Relaxed structures from a DFT study of a free-standing 0.45 nm diameter [100] nanowire of CoAl (Pm-3m); 4 atoms per repeat

They can include metastable forms, forms that only their symmetry keeps from distorting, and reference structures, such as a clean host or a free molecule. Many lattices were held, and may come from another functional.

A wire (2 Al and 2 Co atoms), relaxed in PBEsol:
4
Lattice="2.8232 0 0 0 13.8 0 0 -6.9 11.9512" pbc="T F F"
Co 0.024 3.393 4.634
Al 1.438 4.758 5.92
Al 1.436 2.142 6.03
Co 0.026 3.506 7.318

A wire (2 Al and 2 Co atoms), relaxed in PBEsol:
4
Lattice="2.8232 0 0 0 13.8 0 0 -6.9 11.9512" pbc="T F F"
Co 0 3.45 4.682
Al 1.412 2.099 5.976
Al 1.412 4.801 5.976
Co 0 3.45 7.27

A wire (2 Al and 2 Co atoms, net moment 1.2 μB), relaxed in PBEsol:
4
Lattice="2.8232 0 0 0 13.8 0 0 -6.9 11.9512" pbc="T F F"
Co 0 3.45 4.604
Al 1.412 2.15 5.976
Al 1.412 4.75 5.976
Co 0 3.45 7.347
